Relaxed point defects in InGa7N8 (Cm)

Each is one defect in a periodic cell, named by the atoms that it adds and removes. Nearby atoms may have rearranged, and its site needn't be the most stable one. Unless it was free, the lattice is the bulk crystal's, which may come from another functional.

Ga in place of one N atom (Ga29In4N31, charge +1, atomic moments summing to 2.2 μB), relaxed in r2SCAN:
64
Lattice="-5.2473 6.4548 5.5928 5.2473 6.4548 -5.5928 -5.2614 6.4548 -5.5981" pbc="T T T"
Ga 0.004 11.273 -8.326
N -0.73 9.66 -7.55
Ga -2.593 12.907 -7.477
N -0.635 12.908 -7.458
Ga -2.669 9.634 -7.427
N -3.169 6.453 -5.589
Ga -0.497 6.453 -5.573
Ga 1.886 6.453 -5.588
In 0.019 9.643 -5.59
Ga -5.259 9.717 -5.596
N -3.297 9.679 -5.591
N 2.129 9.752 -5.594
In -5.226 12.908 -5.612
N -3.119 12.908 -5.611
Ga -0.021 12.908 -5.576
Ga -5.259 16.098 -5.596
N -3.297 16.138 -5.591
Ga -2.609 11.273 -4.702
Ga -2.61 14.544 -4.703
Ga -2.74 8.095 -4.594
N -5.855 8.201 -4.558
N -5.945 11.222 -4.605
N -0.682 11.368 -4.617
N -5.946 14.593 -4.605
N -5.854 17.614 -4.557
N -0.805 8.027 -4.549
Ga 2.755 8.337 -4.463
N -3.301 11.242 -2.865
N -3.302 14.575 -2.865
Ga -0.025 4.852 -2.788
Ga -0.025 8.054 -2.787
Ga -5.275 11.285 -2.807
Ga 0.008 11.276 -2.826
Ga -5.275 14.531 -2.807
N -3.304 4.827 -2.736
N 1.951 4.808 -2.714
Ga -5.243 8.089 -2.734
N -3.304 8.079 -2.735
N 1.951 8.097 -2.714
Ga -2.563 12.908 -2.211
N -0.715 6.453 -1.969
N -5.978 9.701 -1.957
N -0.655 12.908 -2.035
Ga -2.579 3.219 -1.871
N -0.624 3.218 -1.863
Ga -2.658 6.453 -1.86
Ga -2.579 9.687 -1.871
N -0.624 9.689 -1.863
Ga -7.943 12.908 -1.906
N -5.972 12.908 -1.916
Ga -7.916 9.726 -1.835
N -3.282 6.453 0.007
N -3.118 9.609 -0.001
In -5.229 9.717 0.002
In -0.078 12.908 -0.009
Ga -2.61 4.895 0.959
N -5.93 7.994 0.976
Ga -2.611 8.011 0.959
Ga -7.987 11.266 0.999
N -6.052 11.334 1.043
Ga -2.492 11.024 1.129
N -3.295 4.84 2.794
Ga -5.24 8.085 2.767
N -3.295 8.066 2.794

Ga in place of one N atom (Ga29In4N31, charge -1, atomic moments summing to 0.7 μB), loosely relaxed in r2SCAN:
64
Lattice="-5.2473 6.4548 5.5928 5.2473 6.4548 -5.5928 -5.2614 6.4548 -5.5981" pbc="T T T"
Ga 0.012 11.262 -8.315
N -0.723 9.647 -7.542
Ga -2.608 12.908 -7.483
N -0.641 12.908 -7.462
Ga -2.664 9.623 -7.424
N -3.26 6.453 -5.594
Ga -0.314 6.456 -5.563
In 0.032 9.589 -5.58
Ga -5.259 9.71 -5.594
N -3.3 9.657 -5.6
N 2.142 9.717 -5.58
In -5.21 12.908 -5.607
N -3.105 12.907 -5.611
Ga -0.021 12.908 -5.583
Ga -5.257 16.106 -5.594
N -3.299 16.159 -5.597
Ga -2.602 11.256 -4.715
Ga -2.602 14.558 -4.713
Ga -2.766 8.065 -4.6
N -5.945 11.226 -4.616
N -0.669 11.348 -4.649
N -5.945 14.591 -4.616
N -0.855 8.017 -4.534
N -5.83 8.223 -4.533
N -5.828 17.593 -4.533
Ga 2.752 8.237 -4.442
N -3.302 11.224 -2.92
N -3.301 14.589 -2.916
Ga -0.033 4.85 -2.795
Ga -0.033 8.057 -2.794
Ga -5.271 11.306 -2.807
Ga 0.014 11.275 -2.846
Ga -5.271 14.509 -2.806
N -3.302 4.83 -2.716
N 1.942 4.789 -2.67
Ga -5.237 8.099 -2.723
N -3.303 8.076 -2.716
N 1.941 8.119 -2.666
Ga -2.581 12.904 -2.142
N -0.616 12.908 -2.105
N -0.712 6.453 -1.957
Ga -2.589 3.193 -1.874
N -0.631 3.209 -1.864
Ga -2.652 6.453 -1.851
N -5.97 9.714 -1.949
Ga -2.589 9.713 -1.874
N -0.631 9.698 -1.863
Ga -7.957 12.908 -1.886
N -6.019 12.908 -1.93
Ga -7.911 9.737 -1.829
N -3.279 6.453 0.016
N -3.105 9.644 0.013
In -5.216 9.773 0.012
Ga -3.31 12.909 -0.026
In -0.198 12.909 -0.034
N -5.916 8.014 0.944
Ga -2.609 4.873 0.957
Ga -2.609 8.033 0.956
Ga -8.011 11.297 0.993
Ga -2.491 11.122 1.148
N -6.1 11.347 1.058
Ga -5.234 8.086 2.746
N -3.292 4.833 2.785
N -3.292 8.072 2.784

In in place of one N atom (Ga28In5N31, charge +2), loosely relaxed in r2SCAN:
64
Lattice="-5.2473 6.4548 5.5928 5.2473 6.4548 -5.5928 -5.2614 6.4548 -5.5981" pbc="T T T"
Ga 0.043 11.275 -8.302
N -0.723 9.66 -7.553
N -0.613 12.907 -7.451
Ga -2.664 9.616 -7.414
Ga -2.575 12.908 -7.436
N 2.155 9.605 -5.568
Ga -5.238 9.711 -5.607
N -3.273 9.66 -5.585
In 0.033 9.65 -5.595
In -5.239 12.909 -5.593
N -3.131 12.908 -5.596
Ga -0.009 12.908 -5.573
Ga -5.239 16.105 -5.607
N -3.275 16.156 -5.585
In 1.585 6.458 -5.519
Ga -2.603 11.275 -4.72
Ga -2.605 14.541 -4.721
N -0.713 7.975 -4.578
N -5.768 8.185 -4.55
N -5.958 11.195 -4.634
N -0.677 11.366 -4.627
N -5.958 14.621 -4.634
N -5.77 17.632 -4.551
Ga -2.711 8.14 -4.545
Ga 2.869 8.28 -4.336
N -3.312 11.218 -2.907
N -3.312 14.597 -2.907
Ga 0 4.859 -2.769
Ga 0.001 8.048 -2.769
Ga -5.285 11.272 -2.84
Ga -0.043 11.276 -2.824
Ga -5.285 14.543 -2.84
N -3.266 4.821 -2.699
N 1.97 4.803 -2.651
Ga -5.203 8.086 -2.708
N -3.264 8.085 -2.7
N 1.971 8.104 -2.65
Ga -2.677 12.907 -2.244
Ga -8.017 12.908 -2.068
N -6.076 12.907 -2.064
N -0.695 6.454 -1.964
N -5.97 9.701 -1.96
N -0.742 12.908 -1.995
Ga -2.566 3.186 -1.86
N -0.62 3.224 -1.867
Ga -2.566 9.72 -1.86
N -0.62 9.682 -1.868
Ga -2.625 6.453 -1.839
Ga -7.912 9.745 -1.819
Ga -6.191 12.905 -0.145
N -3.268 6.453 0.016
In -5.215 9.711 -0.001
N -3.093 9.755 0.025
N -8.287 12.908 -0.018
In -0.005 12.907 -0.018
Ga -2.618 4.843 0.941
Ga -2.618 8.064 0.942
N -5.926 7.995 0.965
Ga -7.96 11.22 1.049
N -5.964 11.383 1.016
Ga -2.382 11.082 1.254
N -3.347 4.808 2.763
Ga -5.292 8.085 2.768
N -3.349 8.099 2.763

In in place of one N atom (Ga28In5N31, charge +4), loosely relaxed in r2SCAN:
64
Lattice="-5.2473 6.4548 5.5928 5.2473 6.4548 -5.5928 -5.2614 6.4548 -5.5981" pbc="T T T"
Ga 0.046 11.288 -8.326
N -0.737 9.684 -7.581
N -0.601 12.908 -7.46
Ga -2.666 9.642 -7.437
Ga -2.544 12.908 -7.443
Ga -5.214 9.735 -5.618
N -3.256 9.712 -5.592
In 0.002 9.682 -5.617
N 2.121 9.716 -5.61
In -5.24 12.909 -5.596
N -3.132 12.908 -5.613
Ga -0.016 12.907 -5.572
Ga -5.21 16.081 -5.62
N -3.252 16.104 -5.594
In 1.359 6.44 -4.904
Ga -2.604 11.313 -4.667
Ga -2.603 14.502 -4.668
N -0.668 7.954 -4.609
N -5.783 8.185 -4.585
Ga -2.718 8.16 -4.566
N -5.949 11.198 -4.619
N -0.685 11.374 -4.609
N -5.95 14.62 -4.619
N -5.778 17.632 -4.585
Ga 2.911 8.516 -4.425
Ga -0.047 4.839 -2.752
N 1.965 4.872 -2.811
N 1.964 8.034 -2.81
Ga -0.046 8.068 -2.754
Ga -5.282 11.267 -2.824
N -3.31 11.269 -2.799
Ga -0.023 11.281 -2.826
Ga -5.283 14.549 -2.825
N -3.311 14.547 -2.8
N -3.26 4.82 -2.74
Ga -5.203 8.075 -2.733
N -3.262 8.088 -2.738
Ga -7.993 12.908 -2.076
Ga -2.609 12.908 -2.122
N -0.7 6.453 -1.971
N -5.983 9.679 -1.986
N -5.995 12.908 -2.003
N -0.708 12.908 -1.986
Ga -2.565 3.209 -1.868
N -0.611 3.219 -1.869
Ga -2.636 6.454 -1.861
Ga -2.563 9.698 -1.867
N -0.61 9.687 -1.869
Ga -7.912 9.719 -1.848
Ga -6.301 12.91 -0.151
N -3.28 6.452 -0.011
N -3.125 9.646 -0.016
In -5.244 9.679 -0.023
N -8.302 12.908 -0.026
Ga -2.616 4.896 0.922
Ga -2.617 8.007 0.921
N -5.931 7.987 0.984
Ga -7.966 11.203 1.024
N -5.91 11.41 0.983
Ga -2.327 10.835 1.175
N -3.323 4.81 2.759
Ga -5.271 8.081 2.768
N -3.324 8.097 2.76
In -5.243 6.454 5.564

In in place of one N atom (Ga28In5N31, charge -2), loosely relaxed in r2SCAN:
64
Lattice="-5.2473 6.4548 5.5928 5.2473 6.4548 -5.5928 -5.2614 6.4548 -5.5981" pbc="T T T"
Ga 0.008 11.254 -8.298
N -0.709 9.633 -7.523
Ga -2.604 12.908 -7.512
N -0.64 12.908 -7.464
Ga -2.649 9.609 -7.415
N -3.298 6.453 -5.586
Ga -0.462 6.454 -5.551
In 0.082 9.538 -5.57
Ga -5.257 9.728 -5.594
N -3.307 9.655 -5.608
N 2.174 9.825 -5.589
In -5.175 12.908 -5.611
N -3.076 12.908 -5.621
Ga -0.018 12.908 -5.584
Ga -5.257 16.087 -5.594
N -3.307 16.161 -5.608
Ga -2.581 11.239 -4.741
N -0.652 11.329 -4.667
Ga -2.582 14.576 -4.742
Ga -2.826 8.074 -4.585
N -5.926 11.246 -4.606
N -5.926 14.569 -4.606
N -0.92 8.036 -4.508
N -5.801 8.255 -4.516
Ga 2.753 8.319 -4.467
N -5.8 17.561 -4.516
N -3.285 11.203 -2.954
N -3.285 14.613 -2.954
Ga 0.021 11.263 -2.86
Ga -0.024 4.849 -2.799
Ga -0.024 8.057 -2.799
Ga -5.255 11.316 -2.794
Ga -5.255 14.5 -2.794
N -3.312 4.837 -2.698
Ga -5.239 8.107 -2.705
N -3.312 8.07 -2.698
N 1.95 4.762 -2.644
N 1.95 8.144 -2.644
Ga -2.555 12.908 -2.213
N -0.588 12.908 -2.128
N -0.703 6.453 -1.951
Ga -2.581 3.203 -1.87
N -0.626 3.209 -1.864
N -5.957 9.728 -1.93
Ga -2.581 9.704 -1.87
N -0.626 9.698 -1.865
Ga -8.002 12.908 -1.882
N -6.064 12.908 -1.944
Ga -2.649 6.453 -1.84
Ga -7.897 9.751 -1.823
N -3.285 6.453 0.016
N -3.074 9.536 0.004
In -5.165 9.823 0.023
In -3.354 12.909 -0.015
In -0.29 12.908 -0.016
N -5.9 8.032 0.926
Ga -2.588 4.919 0.962
Ga -2.588 7.987 0.962
Ga -8.073 11.287 1.007
Ga -2.494 11.042 1.126
N -6.167 11.326 1.084
Ga -5.226 8.099 2.732
N -3.289 4.833 2.783
N -3.289 8.073 2.783

In in place of one N atom (Ga28In5N31, charge +3, atomic moments summing to 0.7 μB), loosely relaxed in r2SCAN:
64
Lattice="-5.2473 6.4548 5.5928 5.2473 6.4548 -5.5928 -5.2614 6.4548 -5.5981" pbc="T T T"
Ga 0.04 11.281 -8.312
N -0.728 9.668 -7.565
N -0.61 12.908 -7.455
Ga -2.664 9.626 -7.415
Ga -2.565 12.908 -7.445
Ga -5.234 9.721 -5.612
N -3.272 9.682 -5.582
In 0.018 9.673 -5.606
N 2.14 9.655 -5.584
In -5.238 12.907 -5.601
N -3.131 12.907 -5.604
Ga -0.014 12.908 -5.572
Ga -5.232 16.094 -5.613
N -3.27 16.134 -5.582
In 1.502 6.447 -5.413
Ga -2.606 11.29 -4.7
Ga -2.606 14.524 -4.699
N -0.695 7.975 -4.595
N -5.792 8.183 -4.566
N -5.952 11.2 -4.624
N -0.682 11.372 -4.615
N -5.951 14.616 -4.625
N -5.79 17.633 -4.566
Ga -2.717 8.156 -4.547
Ga 2.869 8.394 -4.361
N -3.308 11.243 -2.857
N -3.308 14.572 -2.856
Ga -0.007 4.859 -2.772
Ga -0.007 8.048 -2.772
Ga -5.282 11.27 -2.83
Ga -0.027 11.274 -2.824
Ga -5.282 14.546 -2.831
N -3.268 4.821 -2.714
N 1.972 4.819 -2.701
Ga -5.209 8.08 -2.72
N -3.269 8.086 -2.714
N 1.971 8.087 -2.7
Ga -2.622 12.907 -2.208
Ga -8.005 12.908 -2.066
N -0.698 6.454 -1.972
N -5.975 9.693 -1.971
N -6.027 12.908 -2.013
N -0.713 12.908 -1.993
Ga -2.561 3.2 -1.863
N -0.614 3.227 -1.871
Ga -2.561 9.707 -1.862
N -0.614 9.679 -1.871
Ga -2.629 6.454 -1.849
Ga -7.911 9.735 -1.822
Ga -6.266 12.909 -0.119
N -3.273 6.453 0.006
In -5.23 9.689 -0.013
N -3.108 9.707 0.009
N -8.299 12.909 -0.012
In -0.004 12.909 -0.02
Ga -2.614 4.869 0.935
Ga -2.613 8.036 0.935
N -5.93 7.989 0.978
Ga -7.964 11.206 1.046
N -5.94 11.388 0.998
Ga -2.374 10.961 1.235
N -3.33 4.81 2.765
Ga -5.274 8.088 2.769
N -3.329 8.097 2.765

In in place of one N atom (Ga28In5N31, charge +1, atomic moments summing to 2.1 μB), loosely relaxed in r2SCAN:
64
Lattice="-5.2473 6.4548 5.5928 5.2473 6.4548 -5.5928 -5.2614 6.4548 -5.5981" pbc="T T T"
Ga 0.005 11.269 -8.307
N -0.722 9.651 -7.545
Ga -2.59 12.907 -7.48
N -0.635 12.908 -7.456
Ga -2.66 9.626 -7.423
N -3.095 6.454 -5.587
Ga -0.78 6.453 -5.567
In 1.736 6.453 -5.592
In 0.036 9.624 -5.586
N -3.304 9.685 -5.599
N 2.147 9.761 -5.591
In -5.215 12.908 -5.611
N -3.111 12.908 -5.616
Ga -0.013 12.908 -5.578
N -3.304 16.131 -5.599
Ga -2.597 11.271 -4.72
Ga -2.598 14.545 -4.72
Ga -2.775 8.141 -4.561
N -5.818 8.202 -4.553
N -5.94 11.224 -4.608
N -0.672 11.362 -4.628
N -5.94 14.591 -4.608
N -5.817 17.614 -4.553
N -0.845 8.054 -4.523
Ga 2.793 8.365 -4.44
N -3.287 11.236 -2.888
N -3.287 14.58 -2.887
Ga -0.019 4.85 -2.786
Ga -0.019 8.056 -2.785
Ga -5.266 11.29 -2.81
Ga 0.013 11.263 -2.838
Ga -5.267 14.525 -2.81
N -3.31 4.827 -2.711
N 1.961 4.797 -2.7
Ga -5.243 8.092 -2.714
N -3.311 8.08 -2.711
N 1.961 8.108 -2.7
Ga -2.519 12.908 -2.256
N -0.706 6.453 -1.968
N -5.97 9.71 -1.952
Ga -7.967 12.908 -1.959
N -0.614 12.908 -2.043
Ga -2.572 3.214 -1.869
N -0.621 3.216 -1.863
Ga -2.648 6.453 -1.855
Ga -2.572 9.693 -1.868
N -0.621 9.691 -1.862
N -6.002 12.908 -1.944
Ga -7.907 9.735 -1.829
Ga 0.004 3.27 -0.003
N -3.276 6.453 0.007
N -3.101 9.6 0.002
Ga 0.004 9.635 -0.003
In -5.212 9.737 0.007
In -0.06 12.909 -0.011
Ga -2.601 4.9 0.951
N -5.92 7.999 0.964
Ga -2.602 8.006 0.951
Ga -8.022 11.221 1.031
N -6.092 11.307 1.069
Ga -2.453 10.995 1.153
N -3.296 4.829 2.781
Ga -5.235 8.098 2.755
N -3.296 8.077 2.781

In in place of one N atom (Ga28In5N31, charge -1, atomic moments summing to 0.7 μB), loosely relaxed in r2SCAN:
64
Lattice="-5.2473 6.4548 5.5928 5.2473 6.4548 -5.5928 -5.2614 6.4548 -5.5981" pbc="T T T"
Ga 0.017 11.259 -8.295
N -0.715 9.638 -7.534
Ga -2.605 12.908 -7.492
N -0.642 12.908 -7.462
Ga -2.654 9.606 -7.41
N -3.268 6.453 -5.591
Ga -0.482 6.453 -5.562
In 0.047 9.566 -5.574
Ga -5.253 9.722 -5.6
N -3.304 9.654 -5.603
N 2.156 9.739 -5.578
In -5.195 12.908 -5.608
N -3.094 12.908 -5.617
Ga -0.019 12.908 -5.584
Ga -5.253 16.093 -5.6
N -3.304 16.162 -5.604
Ga -2.591 11.247 -4.739
N -0.66 11.339 -4.663
Ga -2.591 14.569 -4.739
Ga -2.808 8.075 -4.584
N -5.94 11.231 -4.618
N -5.94 14.584 -4.618
N -0.899 8.035 -4.515
N -5.794 8.238 -4.522
N -5.793 17.578 -4.522
Ga 2.799 8.318 -4.391
N -3.295 11.212 -2.949
Ga 0.021 11.263 -2.861
N -3.295 14.605 -2.949
Ga -0.032 4.849 -2.796
Ga -0.032 8.057 -2.795
Ga -5.267 11.311 -2.808
Ga -5.267 14.504 -2.808
N -3.304 4.831 -2.696
Ga -5.231 8.102 -2.702
N -3.305 8.076 -2.696
N 1.945 4.769 -2.641
N 1.945 8.136 -2.641
Ga -2.544 12.909 -2.237
N -0.584 12.908 -2.131
N -0.704 6.453 -1.956
N -6.057 12.908 -1.952
Ga -2.583 3.191 -1.875
N -0.629 3.207 -1.865
N -5.963 9.723 -1.941
Ga -2.583 9.716 -1.875
N -0.629 9.699 -1.865
Ga -7.992 12.908 -1.901
Ga -2.644 6.453 -1.846
Ga -7.902 9.755 -1.818
N -3.279 6.453 0.014
N -3.091 9.622 0.015
In -5.2 9.795 0.018
In -3.353 12.908 -0.018
In -0.23 12.908 -0.037
N -5.908 8.022 0.93
Ga -2.6 4.891 0.954
Ga -2.6 8.015 0.954
Ga -8.055 11.285 1.008
N -6.147 11.326 1.078
Ga -2.448 11.042 1.203
Ga -5.226 8.099 2.732
N -3.292 4.828 2.776
N -3.291 8.078 2.776
